Relaxed structures from a DFT study of the step SiH4(g) → SiH3* + H* (at the two atoms of one dimer (bare Si and bare Si)) on clean Si(001)-2×1

They can include metastable forms, forms that only their symmetry keeps from distorting, and reference structures, such as a clean host or a free molecule. Many lattices were held, and may come from another functional. Learned potentials proposed many of the starting structures, and made any amorphous part.

A slab (36 H and 113 Si atoms), relaxed in r2SCAN+rVV10 with the first 64 atoms held:
149
Lattice="15.3748 0 0 0 15.3748 0 0 0 22" pbc="T T F"
H 1.922 0.789 4.75
H 5.766 0.789 4.75
H 9.609 0.789 4.75
H 13.453 0.789 4.75
H 1.922 3.055 4.75
H 5.766 3.055 4.75
H 9.609 3.055 4.75
H 13.453 3.055 4.75
H 1.922 4.633 4.75
H 5.766 4.633 4.75
H 9.609 4.633 4.75
H 13.453 4.633 4.75
H 1.922 6.899 4.75
H 5.766 6.899 4.75
H 9.609 6.899 4.75
H 13.453 6.899 4.75
H 1.922 8.476 4.75
H 5.766 8.476 4.75
H 9.609 8.476 4.75
H 13.453 8.476 4.75
H 1.922 10.742 4.75
H 5.766 10.742 4.75
H 9.609 10.742 4.75
H 13.453 10.742 4.75
H 1.922 12.32 4.75
H 5.766 12.32 4.75
H 9.609 12.32 4.75
H 13.453 12.32 4.75
H 1.922 14.586 4.75
H 5.766 14.586 4.75
H 9.609 14.586 4.75
H 13.453 14.586 4.75
Si 1.922 1.922 5.718
Si 5.766 1.922 5.718
Si 9.609 1.922 5.718
Si 13.453 1.922 5.718
Si 1.922 5.766 5.718
Si 5.766 5.766 5.718
Si 9.609 5.766 5.718
Si 13.453 5.766 5.718
Si 1.922 9.609 5.718
Si 5.766 9.609 5.718
Si 9.609 9.609 5.718
Si 13.453 9.609 5.718
Si 1.922 13.453 5.718
Si 5.766 13.453 5.718
Si 9.609 13.453 5.718
Si 13.453 13.453 5.718
Si 0 1.922 7.077
Si 3.844 1.922 7.077
Si 7.687 1.922 7.077
Si 11.531 1.922 7.077
Si 0 5.766 7.077
Si 3.844 5.766 7.077
Si 7.687 5.766 7.077
Si 11.531 5.766 7.077
Si 0 9.609 7.077
Si 3.844 9.609 7.077
Si 7.687 9.609 7.077
Si 11.531 9.609 7.077
Si 0 13.453 7.077
Si 3.844 13.453 7.077
Si 7.687 13.453 7.077
Si 11.531 13.453 7.077
Si 3.861 0 8.436
Si 7.624 0 8.431
Si 11.545 0 8.435
Si 15.311 0 8.431
Si 3.905 3.842 8.429
Si 7.673 3.842 8.435
Si 11.589 3.844 8.436
Si 15.355 3.844 8.435
Si 3.859 7.687 8.434
Si 7.629 7.687 8.427
Si 11.559 7.687 8.427
Si 15.312 7.687 8.432
Si 3.904 11.533 8.429
Si 7.673 11.532 8.435
Si 11.589 11.531 8.436
Si 15.355 11.531 8.435
Si 1.89 0 9.688
Si 9.576 0 9.691
Si 1.952 3.844 9.687
Si 9.635 3.846 9.702
Si 1.891 7.687 9.69
Si 9.589 7.687 9.671
Si 1.952 11.531 9.687
Si 9.635 11.529 9.702
Si 5.74 0 9.892
Si 13.424 0 9.889
Si 5.792 3.837 9.883
Si 13.478 3.846 9.892
Si 5.742 7.687 9.881
Si 13.43 7.687 9.892
Si 5.792 11.538 9.883
Si 13.478 11.528 9.892
Si 1.924 1.922 11.012
Si 9.609 1.919 11.023
Si 1.923 5.764 11.015
Si 9.645 5.778 11.001
Si 1.923 9.61 11.014
Si 9.645 9.597 11.001
Si 1.923 13.452 11.013
Si 9.609 13.456 11.023
Si 5.769 1.921 11.302
Si 13.455 1.921 11.297
Si 5.757 5.762 11.281
Si 13.446 5.765 11.302
Si 5.756 9.613 11.281
Si 13.446 9.609 11.303
Si 5.769 13.453 11.301
Si 13.455 13.453 11.296
Si 0.109 1.815 12.548
Si 3.738 2.029 12.548
Si 3.739 5.656 12.548
Si 11.409 5.717 12.543
Si 7.802 5.809 12.494
Si 0.105 5.87 12.545
Si 0.105 9.503 12.546
Si 7.801 9.565 12.494
Si 3.739 9.72 12.549
Si 11.409 9.659 12.543
Si 3.738 13.347 12.548
Si 0.108 13.557 12.548
Si 7.794 1.804 12.563
Si 11.43 2.021 12.553
Si 11.43 13.356 12.553
Si 7.794 13.57 12.563
Si 2.853 0.001 13.282
Si 10.541 0.001 13.295
Si 0.992 3.844 13.284
Si 8.719 3.814 13.28
Si 2.861 7.688 13.28
Si 0.992 11.528 13.284
Si 8.718 11.56 13.28
Si 10.865 7.688 13.723
Si 8.457 7.687 13.767
Si 0.629 -0.001 14.004
Si 8.314 0 14.025
Si 3.219 3.843 14.008
Si 10.93 3.863 13.968
Si 0.637 7.686 13.996
Si 3.219 11.533 14.008
Si 10.93 11.513 13.967
H 11.367 7.688 15.128
Si 7.502 7.683 15.913
H 6.643 6.482 16.076
H 6.666 8.899 16.091
H 8.561 7.667 16.951

A slab (36 H and 113 Si atoms), relaxed in rev-vdW-DF2 with the first 64 atoms held:
149
Lattice="15.3748 0 0 0 15.3748 0 0 0 22" pbc="T T F"
H 1.922 0.789 4.75
H 5.766 0.789 4.75
H 9.609 0.789 4.75
H 13.453 0.789 4.75
H 1.922 3.055 4.75
H 5.766 3.055 4.75
H 9.609 3.055 4.75
H 13.453 3.055 4.75
H 1.922 4.633 4.75
H 5.766 4.633 4.75
H 9.609 4.633 4.75
H 13.453 4.633 4.75
H 1.922 6.899 4.75
H 5.766 6.899 4.75
H 9.609 6.899 4.75
H 13.453 6.899 4.75
H 1.922 8.476 4.75
H 5.766 8.476 4.75
H 9.609 8.476 4.75
H 13.453 8.476 4.75
H 1.922 10.742 4.75
H 5.766 10.742 4.75
H 9.609 10.742 4.75
H 13.453 10.742 4.75
H 1.922 12.32 4.75
H 5.766 12.32 4.75
H 9.609 12.32 4.75
H 13.453 12.32 4.75
H 1.922 14.586 4.75
H 5.766 14.586 4.75
H 9.609 14.586 4.75
H 13.453 14.586 4.75
Si 1.922 1.922 5.718
Si 5.766 1.922 5.718
Si 9.609 1.922 5.718
Si 13.453 1.922 5.718
Si 1.922 5.766 5.718
Si 5.766 5.766 5.718
Si 9.609 5.766 5.718
Si 13.453 5.766 5.718
Si 1.922 9.609 5.718
Si 5.766 9.609 5.718
Si 9.609 9.609 5.718
Si 13.453 9.609 5.718
Si 1.922 13.453 5.718
Si 5.766 13.453 5.718
Si 9.609 13.453 5.718
Si 13.453 13.453 5.718
Si 0 1.922 7.077
Si 3.844 1.922 7.077
Si 7.687 1.922 7.077
Si 11.531 1.922 7.077
Si 0 5.766 7.077
Si 3.844 5.766 7.077
Si 7.687 5.766 7.077
Si 11.531 5.766 7.077
Si 0 9.609 7.077
Si 3.844 9.609 7.077
Si 7.687 9.609 7.077
Si 11.531 9.609 7.077
Si 0 13.453 7.077
Si 3.844 13.453 7.077
Si 7.687 13.453 7.077
Si 11.531 13.453 7.077
Si 3.86 0 8.448
Si 7.624 0 8.444
Si 11.544 0 8.447
Si 15.311 0 8.444
Si 3.905 3.842 8.442
Si 7.674 3.842 8.446
Si 11.59 3.843 8.448
Si 15.356 3.844 8.446
Si 3.858 7.687 8.445
Si 7.629 7.687 8.438
Si 11.559 7.687 8.438
Si 15.313 7.687 8.444
Si 3.904 11.533 8.442
Si 7.675 11.533 8.446
Si 11.59 11.531 8.448
Si 15.356 11.531 8.447
Si 1.891 0 9.714
Si 9.576 0 9.717
Si 1.951 3.844 9.712
Si 9.635 3.845 9.726
Si 1.893 7.687 9.716
Si 9.59 7.687 9.693
Si 1.951 11.531 9.713
Si 9.635 11.53 9.726
Si 5.738 0 9.912
Si 13.424 0 9.908
Si 5.794 3.836 9.901
Si 13.48 3.847 9.911
Si 5.741 7.687 9.899
Si 13.43 7.687 9.912
Si 5.793 11.538 9.901
Si 13.48 11.528 9.911
Si 1.924 1.923 11.049
Si 9.648 5.777 11.033
Si 9.648 9.597 11.033
Si 9.61 1.918 11.06
Si 1.924 5.764 11.052
Si 1.924 9.611 11.052
Si 1.924 13.452 11.05
Si 9.61 13.457 11.061
Si 5.77 1.922 11.33
Si 13.457 1.921 11.323
Si 5.755 5.761 11.305
Si 13.447 5.765 11.329
Si 5.754 9.613 11.305
Si 13.447 9.61 11.33
Si 5.77 13.453 11.329
Si 13.457 13.453 11.323
Si 7.798 5.808 12.529
Si 7.798 9.566 12.529
Si 0.105 1.806 12.593
Si 7.791 1.794 12.609
Si 3.744 2.039 12.593
Si 11.437 2.029 12.597
Si 3.746 5.648 12.595
Si 11.414 5.707 12.585
Si 0.1 5.879 12.591
Si 0.1 9.494 12.591
Si 3.745 9.73 12.595
Si 11.414 9.668 12.584
Si 3.745 13.338 12.593
Si 11.438 13.347 12.598
Si 0.104 13.566 12.593
Si 7.79 13.579 12.609
Si 2.853 0.001 13.328
Si 10.541 0 13.343
Si 0.995 3.844 13.33
Si 8.728 3.811 13.327
Si 2.86 7.689 13.328
Si 0.995 11.528 13.33
Si 8.727 11.562 13.327
Si 8.457 7.687 13.81
Si 10.874 7.688 13.767
Si 0.613 -0.001 14.093
Si 8.298 0 14.116
Si 3.238 3.843 14.098
Si 10.956 3.865 14.058
Si 0.619 7.686 14.087
Si 3.238 11.534 14.099
Si 10.956 11.51 14.057
H 11.377 7.688 15.187
Si 7.453 7.683 15.945
H 6.579 6.474 16.086
H 6.61 8.91 16.106
H 8.494 7.66 17.018

A slab (36 H and 113 Si atoms), relaxed in PBEsol with the first 64 atoms held:
149
Lattice="15.3748 0 0 0 15.3748 0 0 0 22" pbc="T T F"
H 1.922 0.789 4.75
H 5.766 0.789 4.75
H 9.609 0.789 4.75
H 13.453 0.789 4.75
H 1.922 3.055 4.75
H 5.766 3.055 4.75
H 9.609 3.055 4.75
H 13.453 3.055 4.75
H 1.922 4.633 4.75
H 5.766 4.633 4.75
H 9.609 4.633 4.75
H 13.453 4.633 4.75
H 1.922 6.899 4.75
H 5.766 6.899 4.75
H 9.609 6.899 4.75
H 13.453 6.899 4.75
H 1.922 8.476 4.75
H 5.766 8.476 4.75
H 9.609 8.476 4.75
H 13.453 8.476 4.75
H 1.922 10.742 4.75
H 5.766 10.742 4.75
H 9.609 10.742 4.75
H 13.453 10.742 4.75
H 1.922 12.32 4.75
H 5.766 12.32 4.75
H 9.609 12.32 4.75
H 13.453 12.32 4.75
H 1.922 14.586 4.75
H 5.766 14.586 4.75
H 9.609 14.586 4.75
H 13.453 14.586 4.75
Si 1.922 1.922 5.718
Si 5.766 1.922 5.718
Si 9.609 1.922 5.718
Si 13.453 1.922 5.718
Si 1.922 5.766 5.718
Si 5.766 5.766 5.718
Si 9.609 5.766 5.718
Si 13.453 5.766 5.718
Si 1.922 9.609 5.718
Si 5.766 9.609 5.718
Si 9.609 9.609 5.718
Si 13.453 9.609 5.718
Si 1.922 13.453 5.718
Si 5.766 13.453 5.718
Si 9.609 13.453 5.718
Si 13.453 13.453 5.718
Si 0 1.922 7.077
Si 3.844 1.922 7.077
Si 7.687 1.922 7.077
Si 11.531 1.922 7.077
Si 0 5.766 7.077
Si 3.844 5.766 7.077
Si 7.687 5.766 7.077
Si 11.531 5.766 7.077
Si 0 9.609 7.077
Si 3.844 9.609 7.077
Si 7.687 9.609 7.077
Si 11.531 9.609 7.077
Si 0 13.453 7.077
Si 3.844 13.453 7.077
Si 7.687 13.453 7.077
Si 11.531 13.453 7.077
Si 3.86 0 8.435
Si 7.617 0 8.43
Si 11.544 0 8.434
Si 15.305 0 8.43
Si 3.91 3.842 8.429
Si 7.673 3.842 8.434
Si 11.593 3.844 8.436
Si 15.354 3.844 8.434
Si 3.859 7.687 8.433
Si 7.623 7.687 8.427
Si 11.559 7.687 8.426
Si 15.306 7.687 8.431
Si 3.91 11.533 8.429
Si 7.673 11.532 8.434
Si 11.592 11.531 8.436
Si 15.354 11.531 8.434
Si 1.888 0 9.687
Si 9.573 0 9.689
Si 1.953 3.844 9.685
Si 9.636 3.846 9.703
Si 1.889 7.687 9.688
Si 9.588 7.687 9.668
Si 1.953 11.531 9.685
Si 9.636 11.529 9.703
Si 5.735 0 9.891
Si 13.421 0 9.887
Si 5.796 3.836 9.882
Si 13.48 3.847 9.892
Si 5.738 7.687 9.881
Si 13.427 7.687 9.892
Si 5.796 11.538 9.882
Si 13.48 11.528 9.892
Si 1.923 1.923 11.013
Si 9.609 1.917 11.024
Si 1.922 5.764 11.016
Si 9.644 5.778 11.004
Si 1.922 9.611 11.016
Si 9.644 9.596 11.003
Si 1.923 13.452 11.015
Si 9.609 13.458 11.025
Si 5.769 1.921 11.297
Si 13.456 1.92 11.29
Si 5.754 5.761 11.276
Si 13.444 5.766 11.298
Si 5.753 9.613 11.276
Si 13.444 9.609 11.299
Si 5.77 13.453 11.296
Si 13.456 13.454 11.289
Si 0.105 1.799 12.544
Si 3.741 2.046 12.544
Si 11.434 2.035 12.548
Si 3.74 5.64 12.546
Si 11.41 5.702 12.543
Si 7.796 5.811 12.491
Si 0.1 5.886 12.541
Si 0.101 9.487 12.541
Si 7.795 9.562 12.49
Si 3.74 9.738 12.546
Si 11.41 9.673 12.542
Si 3.742 13.331 12.545
Si 11.435 13.342 12.549
Si 0.105 13.573 12.545
Si 7.792 1.783 12.56
Si 7.791 13.59 12.561
Si 2.838 0.001 13.231
Si 10.526 0.001 13.248
Si 1.006 3.844 13.233
Si 8.742 3.804 13.227
Si 2.844 7.689 13.23
Si 1.006 11.528 13.233
Si 8.741 11.569 13.227
Si 10.867 7.688 13.707
Si 8.467 7.687 13.762
Si 0.631 -0.001 14.025
Si 3.216 3.842 14.03
Si 10.938 3.861 13.991
Si 0.636 7.686 14.019
Si 3.217 11.535 14.031
Si 10.937 11.515 13.99
Si 8.315 -0.001 14.052
H 11.359 7.688 15.132
Si 7.52 7.683 15.914
H 6.649 6.473 16.081
H 6.68 8.912 16.099
H 8.591 7.662 16.961
